Relaxed point defects in WMo2Fe3Ge3 (P3m1)

Each is one defect in a periodic cell, named by the atoms that it adds and removes. Nearby atoms may have rearranged, and its site needn't be the most stable one. Unless it was free, the lattice is the bulk crystal's, which may come from another functional.

One Ge vacancy (Fe21Ge20Mo14W7, charge -2), relaxed in r2SCAN:
62
Lattice="3.9485 0 -9.671 1.9742 10.2584 0 9.8712 3.4195 0" pbc="T T T"
W 5.923 3.42 -9.662
W 11.845 6.841 -9.667
W 9.87 10.261 -9.664
Ge 3.941 2.284 -8.055
Ge 5.933 5.722 -8.055
Ge 9.893 5.682 -8.053
Ge 7.902 9.115 -8.064
Ge 11.85 9.125 -8.057
Ge 13.804 12.55 -8.07
Ge 7.874 2.268 -8.046
Fe 5.913 3.431 -7.256
Fe 9.858 3.408 -7.26
Fe 7.918 6.843 -7.264
Fe 11.852 6.848 -7.257
Fe 5.922 10.255 -7.296
Fe 9.872 10.253 -7.257
Fe 13.829 10.273 -7.26
Mo 7.887 4.556 -6.455
Mo 9.879 7.964 -6.454
Mo 11.838 11.398 -6.452
Mo 11.897 4.518 -6.407
Mo 3.954 4.568 -6.449
Mo 5.923 8.037 -6.44
Mo 7.829 11.352 -6.419
Ge 7.897 6.866 -4.852
Ge 9.864 10.236 -4.855
Ge 5.906 3.401 -4.83
Ge 9.856 3.417 -4.847
Ge 11.863 6.83 -4.838
Ge 3.957 6.883 -4.839
Fe 1.936 1.139 -4.008
Fe 3.961 4.584 -4.042
Fe 7.879 4.566 -4.04
Fe 9.891 7.962 -4.023
Fe 5.957 8.079 -4.035
Fe 7.894 11.345 -4.014
Fe 11.832 11.399 -4.039
Mo 3.932 2.193 -3.282
Mo 5.917 5.748 -3.258
Mo 9.863 5.697 -3.237
Mo 7.947 9.109 -3.197
Mo 11.858 9.119 -3.233
Mo 3.958 9.164 -3.248
Mo 9.842 12.518 -3.246
Ge 1.971 1.147 -1.597
Ge 3.955 4.537 -1.633
Ge 7.888 4.563 -1.621
Ge 5.925 8.018 -1.611
Ge 9.89 7.972 -1.596
Ge 7.876 11.398 -1.597
Ge 11.856 11.412 -1.623
Fe 3.943 2.273 -0.8
Fe 1.988 5.704 -0.808
Fe 5.92 5.715 -0.819
Fe 9.867 5.699 -0.799
Fe 3.953 9.125 -0.799
Fe 7.92 9.122 -0.787
Fe 9.86 12.538 -0.82
W 5.912 3.422 -0.006
W 9.862 3.417 -0.006
W 3.959 6.84 -0.007
W 9.881 10.262 -0.001

One Ge vacancy (Fe21Ge20Mo14W7, charge -4), loosely relaxed in r2SCAN:
62
Lattice="3.9485 0 -9.671 1.9742 10.2584 0 9.8712 3.4195 0" pbc="T T T"
W 9.864 3.406 -9.665
W 9.867 10.257 -9.667
Ge 3.95 2.286 -8.061
Ge 5.924 5.736 -8.053
Ge 7.895 9.123 -8.053
Ge 11.846 9.125 -8.066
Ge 13.814 12.541 -8.056
Ge 7.857 2.265 -8.037
Ge 9.895 5.679 -8.045
Fe 5.909 3.447 -7.258
Fe 9.854 3.405 -7.258
Fe 7.916 6.843 -7.263
Fe 11.852 6.852 -7.264
Fe 9.872 10.248 -7.252
Fe 5.92 10.266 -7.294
Fe 13.81 10.264 -7.261
Mo 3.947 4.565 -6.451
Mo 7.891 4.557 -6.453
Mo 9.874 7.973 -6.452
Mo 11.909 4.523 -6.404
Mo 5.925 8.051 -6.4
Mo 7.815 11.355 -6.386
Mo 11.835 11.395 -6.45
Ge 5.919 3.418 -4.838
Ge 9.876 3.419 -4.84
Ge 11.855 6.836 -4.843
Ge 3.947 6.854 -4.841
Ge 7.898 6.851 -4.839
Ge 9.861 10.261 -4.837
Fe 1.95 1.158 -4.022
Fe 3.951 4.57 -4.043
Fe 7.9 4.564 -4.036
Fe 5.928 7.949 -4.019
Fe 9.883 7.983 -4.045
Fe 7.934 11.426 -4.01
Fe 11.842 11.397 -4.047
Mo 3.952 2.2 -3.287
Mo 4.021 9.159 -3.288
Mo 7.833 9.156 -3.285
Mo 5.915 5.695 -3.236
Mo 9.874 5.703 -3.237
Mo 11.848 9.117 -3.241
Mo 9.88 12.535 -3.231
Ge 1.977 1.14 -1.613
Ge 3.949 4.53 -1.625
Ge 7.898 4.563 -1.609
Ge 5.925 7.983 -1.612
Ge 9.849 8.001 -1.631
Ge 7.889 11.397 -1.606
Ge 11.877 11.417 -1.633
Fe 3.946 2.269 -0.785
Fe 1.977 5.705 -0.81
Fe 5.922 5.695 -0.799
Fe 9.874 5.71 -0.806
Fe 3.962 9.122 -0.791
Fe 7.894 9.125 -0.795
Fe 9.875 12.538 -0.805
W 1.971 3.424 0
W 3.956 6.839 0.001
W 7.893 6.842 0
W 1.978 10.254 -0.002
W 9.873 10.263 -0.005

One Ge vacancy (Fe21Ge20Mo14W7, charge -3, atomic moments summing to 0.9 μB), relaxed in r2SCAN:
62
Lattice="3.9485 0 -9.671 1.9742 10.2584 0 9.8712 3.4195 0" pbc="T T T"
W 5.922 3.422 -9.667
W 11.844 6.842 -9.669
W 9.868 10.26 -9.665
Ge 3.946 2.285 -8.058
Ge 5.928 5.727 -8.055
Ge 7.897 9.12 -8.057
Ge 11.847 9.125 -8.062
Ge 13.809 12.545 -8.063
Ge 7.865 2.267 -8.043
Ge 9.894 5.682 -8.049
Fe 5.911 3.439 -7.257
Fe 9.856 3.407 -7.26
Fe 7.916 6.843 -7.264
Fe 11.852 6.85 -7.26
Fe 5.919 10.26 -7.295
Fe 9.872 10.25 -7.254
Fe 13.819 10.268 -7.262
Mo 3.95 4.565 -6.45
Mo 7.89 4.557 -6.455
Mo 9.876 7.97 -6.452
Mo 11.836 11.396 -6.452
Mo 11.902 4.52 -6.407
Mo 5.922 8.042 -6.421
Mo 7.824 11.354 -6.4
Ge 5.914 3.412 -4.834
Ge 9.866 3.416 -4.845
Ge 11.859 6.83 -4.84
Ge 3.95 6.867 -4.843
Ge 7.896 6.859 -4.845
Ge 9.864 10.249 -4.844
Fe 1.944 1.141 -4.015
Fe 3.955 4.577 -4.043
Fe 7.891 4.567 -4.038
Fe 5.935 8.011 -4.026
Fe 9.886 7.972 -4.035
Fe 7.923 11.394 -4.01
Fe 11.838 11.397 -4.042
Mo 3.946 2.194 -3.287
Mo 3.981 9.156 -3.26
Mo 5.917 5.723 -3.248
Mo 9.871 5.698 -3.238
Mo 7.889 9.137 -3.242
Mo 11.853 9.116 -3.237
Mo 9.865 12.529 -3.237
Ge 1.976 1.144 -1.605
Ge 3.952 4.534 -1.629
Ge 7.893 4.564 -1.616
Ge 5.926 8.001 -1.61
Ge 9.867 7.988 -1.615
Ge 7.884 11.4 -1.602
Ge 11.865 11.413 -1.626
Fe 3.946 2.271 -0.794
Fe 1.982 5.704 -0.809
Fe 5.922 5.707 -0.808
Fe 9.872 5.706 -0.804
Fe 3.956 9.123 -0.794
Fe 7.906 9.124 -0.794
Fe 9.868 12.539 -0.81
W 5.914 3.415 -0.001
W 9.868 3.418 -0.004
W 3.957 6.839 -0.003
W 9.876 10.263 -0.003

One interstitial W atom (Fe21Ge21Mo14W8, charge +2), relaxed in r2SCAN:
64
Lattice="3.9485 0 -9.671 1.9742 10.2584 0 9.8712 3.4195 0" pbc="T T T"
W 5.896 1.131 -8.849
Ge 5.918 5.727 -8.05
Ge 9.87 5.701 -8.069
Ge 13.814 12.539 -8.061
Ge 8.003 2.34 -8.006
Ge 3.84 2.356 -8.015
Ge 7.913 8.989 -8.008
Ge 11.87 9.113 -8.043
Fe 5.926 3.437 -7.259
Fe 5.93 10.254 -7.264
Fe 9.908 3.44 -7.243
Fe 7.894 6.808 -7.243
Fe 11.822 6.861 -7.239
Fe 9.888 10.258 -7.249
Fe 13.821 10.27 -7.243
Mo 11.836 4.546 -6.443
Mo 3.954 4.577 -6.429
Mo 7.899 4.575 -6.44
Mo 5.904 7.982 -6.436
Mo 9.891 7.961 -6.43
Mo 11.862 11.397 -6.436
Mo 7.927 11.393 -6.286
Ge 5.931 3.44 -4.832
Ge 9.865 3.418 -4.829
Ge 3.949 6.84 -4.825
Ge 11.855 6.842 -4.825
Ge 7.888 6.85 -4.833
Ge 5.917 10.256 -4.837
Ge 9.895 10.255 -4.815
Fe 1.98 1.141 -4.068
Fe 3.958 4.564 -4.031
Fe 7.897 4.573 -4.03
Fe 5.92 7.983 -4.03
Fe 9.872 7.985 -4.034
Fe 7.894 11.409 -3.954
Fe 11.853 11.401 -4.029
Mo 9.859 5.707 -3.252
Mo 3.956 2.28 -3.23
Mo 7.888 2.281 -3.224
Mo 5.924 5.699 -3.236
Mo 3.951 9.109 -3.239
Mo 7.896 9.111 -3.23
Mo 11.853 9.126 -3.237
Ge 1.963 1.147 -1.742
Ge 3.96 4.559 -1.622
Ge 7.886 4.573 -1.628
Ge 5.912 7.965 -1.626
Ge 9.865 7.989 -1.636
Ge 7.883 11.396 -1.6
Ge 11.846 11.41 -1.628
Fe 3.932 2.277 -0.79
Fe 5.92 5.698 -0.812
Fe 9.864 5.718 -0.815
Fe 1.979 5.761 -0.827
Fe 3.958 9.123 -0.805
Fe 7.927 9.071 -0.817
Fe 9.803 12.511 -0.835
W 11.726 13.621 -0.064
W 5.92 3.424 -0.003
W 1.954 3.559 -0.044
W 3.948 6.834 -0.015
W 7.885 6.832 -0.015
W 6.042 10.187 -0.031
W 9.868 10.262 -0.002

One interstitial W atom (Fe21Ge21Mo14W8, charge +4), loosely relaxed in r2SCAN:
64
Lattice="3.9485 0 -9.671 1.9742 10.2584 0 9.8712 3.4195 0" pbc="T T T"
W 5.951 3.404 -9.653
W 13.816 3.44 -9.656
W 7.906 6.821 -9.652
W 11.828 6.838 -9.652
W 9.853 10.236 -9.668
W 9.883 3.431 -9.65
W 13.828 10.256 -9.523
Ge 3.947 2.291 -8.059
Ge 7.907 2.274 -8.061
Ge 5.933 5.689 -8.058
Ge 9.872 5.698 -8.053
Ge 7.888 9.112 -8.062
Ge 11.837 9.116 -8.07
Ge 13.826 12.552 -8.061
Fe 5.928 3.421 -7.261
Fe 9.878 3.423 -7.261
Fe 7.895 6.832 -7.261
Fe 11.844 6.845 -7.26
Fe 5.922 10.266 -7.259
Fe 9.87 10.252 -7.301
Fe 13.822 10.262 -7.181
Mo 5.917 1.136 -6.472
Mo 3.95 4.551 -6.457
Mo 7.9 4.556 -6.465
Mo 11.847 4.561 -6.462
Mo 5.922 7.973 -6.457
Mo 9.873 7.97 -6.463
Mo 11.849 11.398 -6.458
Ge 9.871 10.261 -4.972
Ge 5.909 3.42 -4.861
Ge 9.893 3.421 -4.863
Ge 7.904 6.826 -4.863
Ge 11.831 6.822 -4.86
Ge 5.907 10.279 -4.865
Ge 3.957 6.85 -4.831
Fe 1.973 1.144 -4.028
Fe 3.973 4.526 -4.031
Fe 7.898 4.59 -4.031
Fe 5.898 7.968 -4.025
Fe 9.872 7.987 -4.024
Fe 7.903 11.397 -4.028
Fe 11.837 11.401 -4.026
Mo 7.897 2.434 -3.281
Mo 7.756 9.04 -3.288
Mo 11.997 9.039 -3.277
Mo 3.938 2.269 -3.246
Mo 5.926 5.698 -3.219
Mo 9.878 5.687 -3.245
Mo 3.952 9.134 -3.242
W 9.866 10.241 -2.408
Ge 1.972 1.139 -1.607
Ge 3.979 4.543 -1.577
Ge 7.9 4.587 -1.579
Ge 9.879 7.843 -1.565
Ge 5.9 7.965 -1.579
Ge 7.793 11.467 -1.568
Ge 11.949 11.464 -1.571
Fe 3.932 2.29 -0.795
Fe 1.982 5.698 -0.826
Fe 5.927 5.699 -0.796
Fe 9.876 5.676 -0.789
Fe 3.964 9.125 -0.796
Fe 7.898 9.111 -0.832
Fe 9.87 12.54 -0.823

One interstitial W atom (Fe21Ge21Mo14W8, charge +6), loosely relaxed in r2SCAN:
64
Lattice="3.9485 0 -9.671 1.9742 10.2584 0 9.8712 3.4195 0" pbc="T T T"
W 3.954 0.024 -9.66
W 5.951 3.404 -9.655
W 9.879 3.431 -9.652
W 7.907 6.822 -9.655
W 11.828 6.834 -9.654
W 9.854 10.24 -9.654
W 13.82 10.26 -9.509
Ge 3.943 2.292 -8.065
Ge 7.905 2.274 -8.058
Ge 5.943 5.684 -8.054
Ge 9.871 5.69 -8.06
Ge 7.887 9.111 -8.058
Ge 13.834 12.571 -8.057
Ge 11.823 9.109 -8.05
Fe 5.924 3.416 -7.261
Fe 9.879 3.417 -7.259
Fe 7.898 6.831 -7.26
Fe 11.842 6.842 -7.262
Fe 5.927 10.269 -7.259
Fe 9.867 10.253 -7.283
Fe 13.826 10.265 -7.231
Mo 5.901 1.147 -6.467
Mo 3.945 4.546 -6.463
Mo 7.897 4.55 -6.467
Mo 11.848 4.561 -6.463
Mo 9.867 7.946 -6.465
Mo 5.934 7.979 -6.459
Mo 11.863 11.418 -6.461
Ge 9.866 10.255 -4.984
Ge 5.9 3.424 -4.862
Ge 9.896 3.427 -4.863
Ge 7.905 6.815 -4.862
Ge 11.829 6.81 -4.864
Ge 5.908 10.282 -4.865
Ge 3.959 6.853 -4.846
Fe 1.975 1.14 -4.025
Fe 3.964 4.538 -4.034
Fe 7.893 4.578 -4.028
Fe 5.906 7.974 -4.031
Fe 9.873 7.986 -4.015
Fe 7.908 11.393 -4.011
Fe 11.829 11.401 -4.021
Mo 7.896 2.443 -3.283
Mo 7.75 9.029 -3.285
Mo 11.991 9.031 -3.287
Mo 3.937 2.27 -3.245
Mo 5.926 5.699 -3.215
Mo 9.881 5.683 -3.243
Mo 3.952 9.135 -3.247
W 9.881 10.243 -2.443
Ge 1.977 1.138 -1.607
Ge 3.973 4.547 -1.578
Ge 7.898 4.581 -1.576
Ge 9.874 7.846 -1.555
Ge 5.905 7.971 -1.576
Ge 7.796 11.465 -1.555
Ge 11.952 11.472 -1.561
Fe 3.932 2.292 -0.795
Fe 1.963 5.708 -0.819
Fe 5.927 5.699 -0.804
Fe 9.876 5.675 -0.796
Fe 3.969 9.125 -0.796
Fe 7.922 9.128 -0.818
Fe 9.869 12.522 -0.815

One interstitial W atom (Fe21Ge21Mo14W8, charge +5, atomic moments summing to 1 μB), loosely relaxed in r2SCAN:
64
Lattice="3.9485 0 -9.671 1.9742 10.2584 0 9.8712 3.4195 0" pbc="T T T"
W 3.95 0.023 -9.658
W 5.953 3.403 -9.655
W 9.882 3.433 -9.651
W 7.906 6.822 -9.654
W 11.826 6.835 -9.652
W 9.853 10.238 -9.661
W 13.823 10.258 -9.515
Ge 3.946 2.291 -8.061
Ge 7.907 2.273 -8.061
Ge 5.938 5.685 -8.056
Ge 9.87 5.695 -8.055
Ge 7.888 9.112 -8.06
Ge 11.827 9.112 -8.059
Ge 13.829 12.561 -8.058
Fe 5.927 3.418 -7.261
Fe 9.878 3.42 -7.26
Fe 7.893 6.832 -7.261
Fe 11.843 6.845 -7.262
Fe 5.924 10.266 -7.258
Fe 9.868 10.252 -7.29
Fe 13.823 10.261 -7.21
Mo 5.911 1.141 -6.47
Mo 3.947 4.548 -6.458
Mo 7.898 4.552 -6.466
Mo 11.847 4.562 -6.463
Mo 5.926 7.976 -6.458
Mo 9.87 7.96 -6.465
Mo 11.854 11.406 -6.459
Ge 9.871 10.258 -4.976
Ge 5.904 3.421 -4.861
Ge 9.896 3.424 -4.864
Ge 7.905 6.82 -4.863
Ge 11.83 6.816 -4.863
Ge 5.91 10.28 -4.865
Ge 3.958 6.853 -4.841
Fe 1.975 1.142 -4.028
Fe 3.967 4.533 -4.032
Fe 7.894 4.583 -4.028
Fe 5.903 7.971 -4.027
Fe 9.873 7.988 -4.019
Fe 7.909 11.394 -4.019
Fe 11.833 11.402 -4.023
Mo 7.899 2.44 -3.285
Mo 7.753 9.032 -3.285
Mo 11.993 9.037 -3.285
Mo 3.937 2.27 -3.247
Mo 5.926 5.699 -3.218
Mo 9.88 5.683 -3.245
Mo 3.954 9.135 -3.244
W 9.871 10.242 -2.41
Ge 1.975 1.139 -1.607
Ge 3.975 4.546 -1.579
Ge 7.899 4.584 -1.578
Ge 9.876 7.841 -1.562
Ge 5.902 7.967 -1.577
Ge 7.792 11.468 -1.563
Ge 11.954 11.471 -1.57
Fe 3.932 2.291 -0.796
Fe 1.973 5.704 -0.823
Fe 5.927 5.699 -0.801
Fe 9.877 5.675 -0.792
Fe 3.968 9.126 -0.796
Fe 7.909 9.119 -0.823
Fe 9.87 12.533 -0.82

One interstitial Mo atom (Fe21Ge21Mo15W7, charge +2), relaxed in r2SCAN:
64
Lattice="3.9485 0 -9.671 1.9742 10.2584 0 9.8712 3.4195 0" pbc="T T T"
Mo 5.898 1.134 -8.85
Ge 5.919 5.724 -8.051
Ge 9.87 5.701 -8.068
Ge 13.814 12.539 -8.06
Ge 8.001 2.338 -8.009
Ge 3.844 2.354 -8.016
Ge 7.913 8.994 -8.011
Ge 11.869 9.114 -8.045
Fe 5.926 3.438 -7.255
Fe 5.928 10.253 -7.261
Fe 9.907 3.441 -7.242
Fe 7.894 6.809 -7.243
Fe 11.823 6.861 -7.241
Fe 9.889 10.257 -7.248
Fe 13.822 10.27 -7.244
Mo 11.837 4.547 -6.443
Mo 3.953 4.577 -6.429
Mo 7.9 4.574 -6.439
Mo 5.906 7.98 -6.437
Mo 9.89 7.961 -6.432
Mo 11.862 11.398 -6.437
Mo 7.923 11.394 -6.292
Ge 5.93 3.44 -4.831
Ge 9.865 3.418 -4.829
Ge 3.949 6.84 -4.826
Ge 7.889 6.849 -4.833
Ge 11.853 6.843 -4.825
Ge 5.916 10.256 -4.835
Ge 9.894 10.255 -4.818
Fe 1.978 1.142 -4.066
Fe 3.957 4.564 -4.03
Fe 7.897 4.572 -4.029
Fe 5.921 7.982 -4.03
Fe 9.872 7.986 -4.033
Fe 7.896 11.409 -3.963
Fe 11.852 11.401 -4.028
Mo 9.859 5.706 -3.252
Mo 3.955 2.281 -3.231
Mo 7.89 2.28 -3.224
Mo 5.923 5.699 -3.235
Mo 3.951 9.109 -3.24
Mo 7.896 9.11 -3.231
Mo 11.851 9.126 -3.236
Ge 1.965 1.145 -1.736
Ge 3.959 4.56 -1.621
Ge 7.885 4.573 -1.627
Ge 5.912 7.965 -1.626
Ge 9.864 7.988 -1.634
Ge 7.886 11.398 -1.603
Ge 11.846 11.409 -1.627
Fe 3.937 2.278 -0.793
Fe 5.92 5.699 -0.81
Fe 9.861 5.717 -0.815
Fe 1.977 5.758 -0.825
Fe 3.957 9.12 -0.807
Fe 7.925 9.075 -0.817
Fe 9.81 12.513 -0.832
W 11.729 13.621 -0.061
W 5.921 3.425 -0.004
W 1.956 3.556 -0.043
W 3.948 6.834 -0.013
W 7.884 6.833 -0.013
W 6.04 10.189 -0.033
W 9.869 10.262 -0.002

One interstitial Mo atom (Fe21Ge21Mo15W7, charge +4, atomic moments summing to 2 μB), loosely relaxed in r2SCAN:
64
Lattice="3.9485 0 -9.671 1.9742 10.2584 0 9.8712 3.4195 0" pbc="T T T"
W 3.957 0.013 -9.66
W 5.947 3.4 -9.657
W 9.88 3.433 -9.65
W 7.91 6.833 -9.66
W 11.831 6.835 -9.657
W 9.86 10.243 -9.661
W 13.833 10.259 -9.519
Ge 3.944 2.286 -8.064
Ge 7.905 2.277 -8.059
Ge 5.943 5.688 -8.055
Ge 9.871 5.696 -8.057
Ge 7.89 9.113 -8.06
Ge 11.831 9.112 -8.06
Ge 13.829 12.561 -8.057
Fe 5.924 3.419 -7.261
Fe 9.878 3.422 -7.258
Fe 7.897 6.832 -7.258
Fe 11.845 6.842 -7.263
Fe 5.924 10.266 -7.257
Fe 9.87 10.256 -7.291
Fe 13.823 10.259 -7.214
Mo 5.908 1.144 -6.47
Mo 3.945 4.547 -6.457
Mo 7.898 4.556 -6.462
Mo 11.846 4.558 -6.459
Mo 5.923 7.975 -6.453
Mo 9.87 7.959 -6.466
Mo 11.854 11.405 -6.46
Ge 9.868 10.258 -4.976
Ge 5.904 3.424 -4.861
Ge 9.89 3.419 -4.856
Ge 7.903 6.829 -4.86
Ge 11.83 6.815 -4.863
Ge 5.91 10.275 -4.86
Ge 3.947 6.847 -4.839
Fe 1.973 1.14 -4.028
Fe 3.964 4.53 -4.034
Fe 7.896 4.592 -4.032
Fe 5.89 7.962 -4.037
Fe 9.878 7.98 -4.028
Fe 7.9 11.404 -4.029
Fe 11.83 11.397 -4.023
Mo 7.887 2.434 -3.279
Mo 7.762 9.041 -3.29
Mo 11.981 9.034 -3.277
Mo 3.935 2.27 -3.248
Mo 5.924 5.7 -3.223
Mo 9.877 5.683 -3.244
Mo 3.951 9.127 -3.237
Mo 9.857 10.24 -2.424
Ge 1.977 1.138 -1.607
Ge 3.975 4.55 -1.579
Ge 7.899 4.579 -1.581
Ge 9.887 7.847 -1.56
Ge 5.914 7.975 -1.586
Ge 7.799 11.471 -1.564
Ge 11.951 11.461 -1.563
Fe 3.934 2.293 -0.795
Fe 1.98 5.701 -0.811
Fe 5.929 5.702 -0.8
Fe 9.875 5.67 -0.793
Fe 3.977 9.131 -0.795
Fe 7.917 9.121 -0.813
Fe 9.873 12.535 -0.809

One interstitial Mo atom (Fe21Ge21Mo15W7, charge +6), loosely relaxed in r2SCAN:
64
Lattice="3.9485 0 -9.671 1.9742 10.2584 0 9.8712 3.4195 0" pbc="T T T"
W 3.954 0.024 -9.661
W 5.953 3.404 -9.655
W 9.879 3.431 -9.652
W 7.907 6.821 -9.655
W 11.828 6.836 -9.654
W 9.854 10.238 -9.652
W 13.821 10.261 -9.513
Ge 3.944 2.292 -8.065
Ge 7.905 2.274 -8.057
Ge 5.942 5.685 -8.054
Ge 9.871 5.69 -8.06
Ge 7.886 9.111 -8.057
Ge 13.835 12.57 -8.057
Ge 11.825 9.109 -8.049
Fe 5.924 3.415 -7.26
Fe 9.879 3.418 -7.259
Fe 7.898 6.831 -7.26
Fe 11.842 6.842 -7.262
Fe 5.927 10.269 -7.259
Fe 9.867 10.252 -7.282
Fe 13.827 10.265 -7.231
Mo 5.899 1.147 -6.465
Mo 3.943 4.547 -6.463
Mo 7.896 4.55 -6.467
Mo 11.848 4.56 -6.464
Mo 9.867 7.945 -6.465
Mo 5.934 7.978 -6.459
Mo 11.864 11.419 -6.462
Ge 9.868 10.255 -4.979
Ge 5.9 3.424 -4.861
Ge 9.895 3.428 -4.863
Ge 7.904 6.814 -4.862
Ge 11.829 6.81 -4.864
Ge 5.907 10.281 -4.864
Ge 3.96 6.854 -4.846
Fe 1.975 1.14 -4.025
Fe 3.962 4.54 -4.034
Fe 7.891 4.575 -4.028
Fe 5.908 7.975 -4.029
Fe 9.872 7.979 -4.021
Fe 7.902 11.396 -4.015
Fe 11.837 11.406 -4.028
Mo 7.897 2.438 -3.28
Mo 7.755 9.032 -3.283
Mo 11.985 9.036 -3.286
Mo 3.936 2.27 -3.245
Mo 5.925 5.699 -3.215
Mo 9.88 5.682 -3.243
Mo 3.952 9.136 -3.246
Mo 9.881 10.241 -2.449
Ge 1.977 1.138 -1.606
Ge 3.973 4.548 -1.579
Ge 7.898 4.582 -1.577
Ge 9.875 7.853 -1.557
Ge 5.905 7.972 -1.576
Ge 7.803 11.461 -1.555
Ge 11.945 11.469 -1.564
Fe 3.933 2.291 -0.795
Fe 1.969 5.705 -0.815
Fe 5.928 5.699 -0.804
Fe 9.877 5.677 -0.796
Fe 3.968 9.124 -0.795
Fe 7.917 9.125 -0.813
Fe 9.87 12.528 -0.812

One interstitial Mo atom (Fe21Ge21Mo15W7, charge +3, atomic moments summing to 1 μB), loosely relaxed in r2SCAN:
64
Lattice="3.9485 0 -9.671 1.9742 10.2584 0 9.8712 3.4195 0" pbc="T T T"
W 3.955 0.01 -9.658
W 5.938 3.404 -9.657
W 9.874 3.432 -9.654
W 7.909 6.831 -9.66
W 11.833 6.835 -9.658
W 9.862 10.25 -9.667
W 13.831 10.259 -9.525
Ge 3.944 2.287 -8.062
Ge 7.904 2.278 -8.061
Ge 5.94 5.689 -8.054
Ge 9.872 5.696 -8.057
Ge 7.892 9.114 -8.062
Ge 11.834 9.114 -8.064
Ge 13.826 12.559 -8.056
Fe 5.926 3.42 -7.262
Fe 9.878 3.422 -7.259
Fe 7.897 6.834 -7.261
Fe 11.844 6.842 -7.26
Fe 5.923 10.266 -7.257
Fe 9.871 10.256 -7.293
Fe 13.823 10.261 -7.203
Mo 5.911 1.143 -6.469
Mo 3.95 4.549 -6.453
Mo 7.899 4.557 -6.462
Mo 11.846 4.56 -6.458
Mo 5.921 7.974 -6.452
Mo 9.872 7.963 -6.465
Mo 11.853 11.402 -6.456
Ge 9.867 10.258 -4.972
Ge 5.914 3.419 -4.86
Ge 9.889 3.419 -4.856
Ge 7.901 6.831 -4.862
Ge 11.835 6.819 -4.856
Ge 5.912 10.275 -4.858
Ge 3.947 6.845 -4.836
Fe 1.975 1.139 -4.031
Fe 3.977 4.526 -4.036
Fe 7.9 4.6 -4.036
Fe 5.888 7.964 -4.037
Fe 9.874 7.973 -4.035
Fe 7.898 11.401 -4.029
Fe 11.835 11.399 -4.027
Mo 7.893 2.43 -3.273
Mo 7.77 9.039 -3.287
Mo 11.976 9.037 -3.276
Mo 3.939 2.273 -3.243
Mo 5.924 5.698 -3.225
Mo 9.878 5.685 -3.243
Mo 3.95 9.126 -3.238
Mo 9.865 10.242 -2.429
Ge 1.974 1.139 -1.607
Ge 3.967 4.552 -1.582
Ge 7.897 4.578 -1.582
Ge 9.882 7.847 -1.565
Ge 5.914 7.973 -1.587
Ge 7.797 11.468 -1.567
Ge 11.95 11.462 -1.565
Fe 3.929 2.296 -0.794
Fe 1.977 5.702 -0.806
Fe 5.926 5.701 -0.799
Fe 9.873 5.668 -0.791
Fe 3.977 9.129 -0.795
Fe 7.91 9.117 -0.815
Fe 9.871 12.537 -0.804

One interstitial Mo atom (Fe21Ge21Mo15W7, charge +5, atomic moments summing to 1 μB), loosely relaxed in r2SCAN:
64
Lattice="3.9485 0 -9.671 1.9742 10.2584 0 9.8712 3.4195 0" pbc="T T T"
W 3.953 0.021 -9.66
W 5.954 3.403 -9.655
W 9.882 3.434 -9.652
W 7.905 6.825 -9.656
W 11.827 6.834 -9.652
W 9.854 10.237 -9.659
W 13.82 10.256 -9.517
Ge 3.946 2.289 -8.062
Ge 7.906 2.274 -8.06
Ge 5.938 5.685 -8.055
Ge 9.869 5.695 -8.056
Ge 7.888 9.112 -8.06
Ge 11.826 9.11 -8.055
Ge 13.829 12.561 -8.059
Fe 5.926 3.417 -7.261
Fe 9.878 3.421 -7.261
Fe 7.892 6.832 -7.259
Fe 11.843 6.843 -7.261
Fe 5.924 10.265 -7.257
Fe 9.867 10.253 -7.289
Fe 13.823 10.261 -7.218
Mo 5.908 1.141 -6.468
Mo 3.946 4.549 -6.46
Mo 7.898 4.551 -6.466
Mo 11.847 4.56 -6.463
Mo 5.928 7.976 -6.457
Mo 9.869 7.958 -6.464
Mo 11.855 11.408 -6.461
Ge 9.873 10.259 -4.973
Ge 5.903 3.422 -4.861
Ge 9.897 3.425 -4.864
Ge 7.905 6.821 -4.86
Ge 11.83 6.816 -4.863
Ge 5.911 10.278 -4.861
Ge 3.959 6.853 -4.844
Fe 1.975 1.143 -4.027
Fe 3.964 4.537 -4.033
Fe 7.893 4.579 -4.028
Fe 5.903 7.969 -4.027
Fe 9.874 7.983 -4.022
Fe 7.906 11.399 -4.02
Fe 11.839 11.405 -4.029
Mo 7.901 2.435 -3.285
Mo 7.757 9.034 -3.279
Mo 11.988 9.043 -3.286
Mo 3.936 2.27 -3.247
Mo 5.926 5.699 -3.218
Mo 9.88 5.682 -3.245
Mo 3.955 9.134 -3.242
Mo 9.868 10.24 -2.42
Ge 1.977 1.138 -1.608
Ge 3.974 4.548 -1.58
Ge 7.899 4.583 -1.58
Ge 9.876 7.849 -1.561
Ge 5.904 7.969 -1.577
Ge 7.799 11.465 -1.561
Ge 11.95 11.467 -1.573
Fe 3.933 2.292 -0.796
Fe 1.974 5.703 -0.817
Fe 5.927 5.7 -0.802
Fe 9.878 5.676 -0.794
Fe 3.969 9.126 -0.795
Fe 7.907 9.117 -0.812
Fe 9.871 12.534 -0.817
